Relaxed structures: Pm-3m Cu3Au(111) on Pnma BeAl2O4(100)

2 cells of Cu3Au(111) on 2 of BeAl2O4(100), with [10-1] along [010]; the film is strained by +3.6% and −3.3% in the plane and +0.0% along its normal. The learned potential PET-MAD placed the film on the substrate, for up to three pairs of terminations. DFT then relaxed up to 6 Å on each side of the interface, with the rest of the substrate held and the rest of the film rigid, and the same atoms of each slab alone.

The interface (32 Al, 12 Au, 16 Be, 36 Cu and 64 O atoms), relaxed in r2SCAN+rVV10:
160
Lattice="0 5.4603 0 -8.8292 0 0 0 0 43.2" pbc="T T F"
O -5.521 0.085 6.515
O -1.106 0.085 6.515
O -5.522 2.645 6.516
O -1.108 2.645 6.516
Al -6.339 4.096 6.531
Al -1.924 4.096 6.531
Be -6.275 1.365 7.086
Be -1.861 1.365 7.086
O -7.775 1.364 7.352
O -3.361 1.364 7.352
O -7.763 4.095 7.452
O -3.348 4.095 7.452
Al -8.785 0.066 8.063
Al -4.371 0.066 8.063
Al -8.785 2.663 8.062
Al -4.37 2.663 8.062
O -5.514 1.365 8.721
O -1.099 1.365 8.721
O -5.372 4.095 8.871
O -0.958 4.095 8.871
Be -6.912 4.094 9.094
Be -2.497 4.094 9.094
O -7.696 2.83 9.651
O -3.281 2.83 9.651
O -7.696 5.359 9.651
O -3.281 5.359 9.651
Al -6.632 1.364 10.2
Al -2.217 1.364 10.2
Al -4.44 4.095 10.643
Al -0.026 4.095 10.643
O -5.489 0.083 11.238
O -1.075 0.083 11.238
O -5.489 2.647 11.238
O -1.075 2.647 11.238
O -7.562 1.365 11.922
Be -4.706 1.365 11.899
O -3.148 1.365 11.922
Be -0.291 1.365 11.899
O -7.763 4.095 12.14
O -3.348 4.095 12.14
Al -6.622 0 12.77
Al -2.207 0 12.77
Al -6.622 2.73 12.77
Al -2.207 2.73 12.77
O -5.481 1.365 13.399
O -1.067 1.365 13.399
Be -8.538 4.095 13.641
O -5.681 4.095 13.617
Be -4.123 4.095 13.641
O -1.267 4.095 13.617
O -7.755 2.813 14.302
O -3.34 2.813 14.302
O -7.755 5.377 14.302
O -3.34 5.377 14.302
Al -8.807 1.365 14.903
Al -4.392 1.365 14.903
Al -6.6 4.095 15.326
Al -2.185 4.095 15.326
O -5.547 0.083 15.927
O -1.133 0.083 15.927
O -5.547 2.647 15.927
O -1.133 2.647 15.927
O -7.889 1.365 16.611
Be -6.331 1.365 16.587
O -3.474 1.365 16.611
Be -1.916 1.365 16.587
O -7.688 4.095 16.829
O -3.274 4.095 16.829
Al -4.415 0 17.458
Al 0 0 17.458
Al -4.415 2.73 17.458
Al 0 2.73 17.458
O -5.555 1.365 18.088
O -1.141 1.365 18.088
Be -6.913 4.095 18.329
O -5.355 4.095 18.306
Be -2.499 4.095 18.329
O -0.941 4.095 18.306
O -7.697 2.813 18.99
O -3.282 2.813 18.99
O -7.697 5.377 18.99
O -3.282 5.377 18.99
Al -6.647 1.365 19.594
Al -2.234 1.365 19.591
Al -4.432 4.096 20.024
Al -0.017 4.096 20.024
O -5.487 0.091 20.597
O -1.072 0.089 20.585
O -5.487 2.64 20.597
O -1.072 2.642 20.585
Be -4.703 1.366 21.2
Be -0.292 1.366 21.187
O -7.567 1.366 21.327
O -3.152 1.366 21.315
O -7.746 4.096 21.544
O -3.333 4.096 21.535
Al -6.591 2.775 22.169
Al -2.18 2.776 22.16
Al -6.591 5.418 22.169
Al -2.18 5.416 22.16
O -1.119 1.366 22.717
O -5.536 1.366 22.755
O -5.612 4.096 22.926
O -1.199 4.096 22.923
Be -8.511 4.096 23.084
Be -4.09 4.096 23.081
O -7.774 2.781 23.707
O -3.358 2.778 23.689
O -7.774 5.411 23.707
O -3.358 5.414 23.689
Al -8.747 1.366 23.945
Al -4.326 1.366 23.993
Cu -3.167 2.75 25.832
Cu -7.588 2.781 25.832
Cu -7.588 5.415 25.833
Cu -3.166 5.447 25.832
Au -5.399 4.098 25.994
Au -0.999 1.369 26.125
Cu -0.942 4.098 26.096
Cu -5.31 1.368 26.215
Cu -7.174 4.099 28.02
Au -7.134 1.369 28.054
Cu -2.785 1.369 28.056
Au -2.713 4.099 28.052
Cu -4.935 2.789 28.189
Cu -0.493 2.752 28.198
Cu -4.935 5.408 28.189
Cu -0.493 5.446 28.198
Cu -6.493 0.004 30.232
Cu -2.076 0.006 30.232
Cu -6.493 2.734 30.232
Cu -2.076 2.732 30.232
Cu -8.685 1.369 30.259
Au -4.287 1.369 30.258
Au -8.682 4.099 30.286
Cu -4.251 4.099 30.281
Cu -8.03 0 32.391
Cu -3.615 0.008 32.39
Cu -5.819 1.37 32.388
Au -1.403 1.369 32.393
Cu -8.03 2.738 32.39
Cu -3.615 2.73 32.391
Au -5.818 4.099 32.393
Cu -1.404 4.1 32.388
Cu -5.157 0.019 34.526
Au -7.367 1.369 34.507
Cu -2.969 1.369 34.519
Cu -5.157 2.72 34.526
Cu -0.743 2.749 34.526
Cu -7.384 4.1 34.519
Au -2.952 4.099 34.507
Cu -0.742 5.45 34.526
Cu -2.271 0.067 36.602
Cu -0.12 1.371 36.596
Cu -2.268 2.671 36.603
Cu -6.686 2.797 36.602
Cu -4.535 4.101 36.596
Cu -6.683 5.401 36.603
Au -4.51 1.371 36.722
Au -0.096 4.102 36.722

The strained slab of Pm-3m Cu3Au(111) alone (12 Au and 36 Cu atoms), relaxed in r2SCAN+rVV10:
48
Lattice="0 5.4603 0 -8.8292 0 0 0 0 24" pbc="T T F"
Au -1.118 1.371 6.609
Au -5.533 4.102 6.609
Cu -3.36 0.076 6.706
Cu -5.52 1.371 6.717
Cu -3.36 2.667 6.706
Cu -7.775 2.807 6.707
Cu -1.106 4.101 6.717
Cu -7.775 5.396 6.707
Cu -4.911 0 8.787
Cu -0.496 0.013 8.787
Au -7.117 1.372 8.8
Cu -2.693 1.372 8.802
Cu -4.911 2.743 8.787
Cu -0.496 2.73 8.787
Cu -7.107 4.102 8.803
Au -2.702 4.102 8.8
Cu -6.491 0.003 10.932
Cu -2.077 0.011 10.932
Cu -8.699 1.372 10.921
Au -4.285 1.372 10.919
Cu -6.491 2.741 10.932
Cu -2.077 2.733 10.932
Au -8.7 4.102 10.919
Cu -4.285 4.102 10.921
Cu -8.019 0.003 13.062
Cu -3.605 0.011 13.061
Cu -5.808 1.373 13.06
Au -1.393 1.372 13.064
Cu -8.019 2.742 13.061
Cu -3.604 2.733 13.062
Au -5.807 4.102 13.064
Cu -1.393 4.103 13.06
Cu -5.146 0.022 15.197
Au -7.356 1.373 15.179
Cu -2.958 1.373 15.19
Cu -5.146 2.723 15.198
Cu -0.732 2.752 15.197
Cu -7.373 4.103 15.19
Au -2.941 4.103 15.179
Cu -0.731 5.454 15.198
Cu -2.26 0.07 17.274
Cu -0.11 1.375 17.268
Cu -2.258 2.675 17.274
Cu -6.675 2.8 17.274
Cu -4.524 4.105 17.268
Cu -6.672 5.405 17.274
Au -4.5 1.375 17.393
Au -0.085 4.105 17.393
